Relaxed surfaces of CaHf2N4Li2 (R-3m)

Miller indices refer to the conventional cell with roughly a = 3.3 Å, c = 33.0 Å. A slab's termination, or an adsorbate's site, needn't be the most stable one. Unless it was free, the lattice is the bulk crystal's, which may come from another functional.

A (0001) slab (1 Ca, 2 Hf, 2 Li and 4 N atoms), relaxed in r2SCAN:
9
Lattice="3.2628 0 0 -1.6314 2.8257 0 0 0 24.7614" pbc="T T F"
Li 0 0 7.512
N 0 1.884 8.391
Hf 1.631 0.942 9.58
N 0 0 10.776
Ca 0 1.884 12.381
N 1.631 0.942 13.985
Hf 0 0 15.182
N 0 1.884 16.37
Li 1.631 0.942 17.25
